Relaxed structures: MgPd2Cu

In MgPd2Cu, one Pd atom in 16 (site 1 of 2) was replaced by Cd, Pt or Au. All runs used one cell of 32 atoms, in which the atoms and the lattice relaxed.

MgPd2Cu (I4/mmm), relaxed in r2SCAN:
{"group": "I4/mmm", "cell": {"a": 4.242, "c": 12.63}, "sites": [["Cu", "4e", 0, 0, 0.3766], ["Mg", "4e", 0, 0, 0.1269], ["Pd", "4c", 0, 0.5, 0], ["Pd", "4d", 0, 0.5, 0.25]]}

MgPd2Cu (I4/mmm), relaxed in PBEsol:
{"group": "I4/mmm", "cell": {"a": 4.13, "c": 13.153}, "sites": [["Cu", "4e", 0, 0, 0.3757], ["Mg", "4e", 0, 0, 0.1258], ["Pd", "4c", 0, 0.5, 0], ["Pd", "4d", 0, 0.5, 0.25]]}

Cd substituting for Pd (site 1 of 2) in MgPd2Cu (I4/mmm), 1 in 16, relaxed in r2SCAN:
{"group": "Fmmm", "cell": {"a": 8.246, "b": 8.304, "c": 26.976}, "sites": [["Cd", "4b", 0, 0, 0.5], ["Cu", "16m", 0, 0.2446, 0.3111], ["Cu", "16n", 0.2451, 0, 0.0648], ["Mg", "16m", 0, 0.2352, 0.0664], ["Mg", "16n", 0.242, 0, 0.3118], ["Pd", "4a", 0, 0, 0], ["Pd", "8e", 0.25, 0.25, 0], ["Pd", "8f", 0.25, 0.25, 0.25], ["Pd", "8i", 0, 0, 0.1307], ["Pd", "8i", 0, 0, 0.2473], ["Pd", "8i", 0, 0, 0.3768], ["Pd", "16j", 0.25, 0.25, 0.127]]}

Cd substituting for Pd (site 1 of 2) in MgPd2Cu (I4/mmm), 1 in 16, relaxed in PBEsol:
{"group": "Fmmm", "cell": {"a": 8.115, "b": 8.169, "c": 27.458}, "sites": [["Cd", "4b", 0, 0, 0.5], ["Cu", "16m", 0, 0.2455, 0.3112], ["Cu", "16n", 0.2461, 0, 0.0648], ["Mg", "16m", 0, 0.2365, 0.0661], ["Mg", "16n", 0.2432, 0, 0.3116], ["Pd", "4a", 0, 0, 0], ["Pd", "8e", 0.25, 0.25, 0], ["Pd", "8f", 0.25, 0.25, 0.25], ["Pd", "8i", 0, 0, 0.13], ["Pd", "8i", 0, 0, 0.2477], ["Pd", "8i", 0, 0, 0.3763], ["Pd", "16j", 0.25, 0.25, 0.1268]]}

Pt substituting for Pd (site 1 of 2) in MgPd2Cu (I4/mmm), 1 in 16, relaxed in r2SCAN:
{"group": "Fmmm", "cell": {"a": 8.476, "b": 8.485, "c": 25.287}, "sites": [["Cu", "16m", 0, 0.2495, 0.1883], ["Cu", "16n", 0.2491, 0, 0.4384], ["Mg", "16m", 0, 0.2498, 0.4366], ["Mg", "16n", 0.2495, 0, 0.1866], ["Pd", "4a", 0, 0, 0], ["Pd", "8e", 0.25, 0.25, 0], ["Pd", "8f", 0.25, 0.25, 0.25], ["Pd", "8i", 0, 0, 0.1247], ["Pd", "8i", 0, 0, 0.2503], ["Pd", "8i", 0, 0, 0.3746], ["Pd", "16j", 0.25, 0.25, 0.1252], ["Pt", "4b", 0, 0, 0.5]]}

Pt substituting for Pd (site 1 of 2) in MgPd2Cu (I4/mmm), 1 in 16, relaxed in PBEsol:
{"group": "Fmmm", "cell": {"a": 8.245, "b": 8.26, "c": 26.348}, "sites": [["Cu", "16m", 0, 0.2495, 0.1879], ["Cu", "16n", 0.2489, 0, 0.4379], ["Mg", "16m", 0, 0.2499, 0.063], ["Mg", "16n", 0.2494, 0, 0.1872], ["Pd", "4a", 0, 0, 0], ["Pd", "8e", 0.25, 0.25, 0], ["Pd", "8f", 0.25, 0.25, 0.25], ["Pd", "8i", 0, 0, 0.1247], ["Pd", "8i", 0, 0, 0.2502], ["Pd", "8i", 0, 0, 0.3745], ["Pd", "16j", 0.25, 0.25, 0.1252], ["Pt", "4b", 0, 0, 0.5]]}

Au substituting for Pd (site 1 of 2) in MgPd2Cu (I4/mmm), 1 in 16, relaxed in r2SCAN:
{"group": "Fmmm", "cell": {"a": 8.302, "b": 8.325, "c": 26.515}, "sites": [["Au", "4b", 0, 0, 0.5], ["Cu", "16m", 0, 0.2484, 0.3115], ["Cu", "16n", 0.2483, 0, 0.0634], ["Mg", "16m", 0, 0.245, 0.0644], ["Mg", "16n", 0.2477, 0, 0.3124], ["Pd", "4a", 0, 0, 0], ["Pd", "8e", 0.25, 0.25, 0], ["Pd", "8f", 0.25, 0.25, 0.25], ["Pd", "8i", 0, 0, 0.1269], ["Pd", "8i", 0, 0, 0.2491], ["Pd", "8i", 0, 0, 0.3748], ["Pd", "16j", 0.25, 0.25, 0.126]]}

Au substituting for Pd (site 1 of 2) in MgPd2Cu (I4/mmm), 1 in 16, relaxed in PBEsol:
{"group": "Fmmm", "cell": {"a": 8.205, "b": 8.227, "c": 26.758}, "sites": [["Au", "4b", 0, 0, 0.5], ["Cu", "16m", 0, 0.2484, 0.3116], ["Cu", "16n", 0.2484, 0, 0.0634], ["Mg", "16m", 0, 0.2451, 0.0643], ["Mg", "16n", 0.2478, 0, 0.3122], ["Pd", "4a", 0, 0, 0], ["Pd", "8e", 0.25, 0.25, 0], ["Pd", "8f", 0.25, 0.25, 0.25], ["Pd", "8i", 0, 0, 0.1269], ["Pd", "8i", 0, 0, 0.2491], ["Pd", "8i", 0, 0, 0.3747], ["Pd", "16j", 0.25, 0.25, 0.126]]}
